Relaxed crystal structures

LaSI (Pbca), relaxed in r2SCAN:
{"group": "Pbca", "cell": {"a": 7.135, "b": 14.76, "c": 7.402}, "sites": [["La", "8c", 0.2436, 0.0846, 0.0278], ["S", "8c", 0.0006, 0.0214, 0.743], ["I", "8c", 0.1805, 0.6995, 0.4068]]}

LaSBr (Pbca), relaxed in r2SCAN:
{"group": "Pbca", "cell": {"a": 7.029, "b": 14.136, "c": 7.203}, "sites": [["La", "8c", 0.243, 0.0931, 0.0315], ["S", "8c", 0.0004, 0.0225, 0.7426], ["Br", "8c", 0.1506, 0.7074, 0.3891]]}

CaCl2 (Pbca), relaxed in r2SCAN:
{"group": "Pbca", "cell": {"a": 6.672, "b": 13.074, "c": 6.894}, "sites": [["Ca", "8c", 0.2291, 0.1127, 0.0442], ["Cl", "8c", 0.0008, 0.0286, 0.7371], ["Cl", "8c", 0.1468, 0.7067, 0.3826]]}

YbBr2 (Pbca), relaxed in r2SCAN:
{"group": "Pbca", "cell": {"a": 7.057, "b": 13.712, "c": 7.316}, "sites": [["Yb", "8c", 0.2252, 0.1107, 0.0503], ["Br", "8c", 0.0054, 0.0321, 0.7339], ["Br", "8c", 0.1542, 0.7058, 0.388]]}

MgF2 (Pbca), relaxed in r2SCAN:
{"group": "Pbca", "cell": {"a": 5.112, "b": 9.955, "c": 4.872}, "sites": [["Mg", "8c", 0.1735, 0.1263, 0.003], ["F", "8c", 0.0886, 0.5321, 0.7412], ["F", "8c", 0.1527, 0.7107, 0.3316]]}
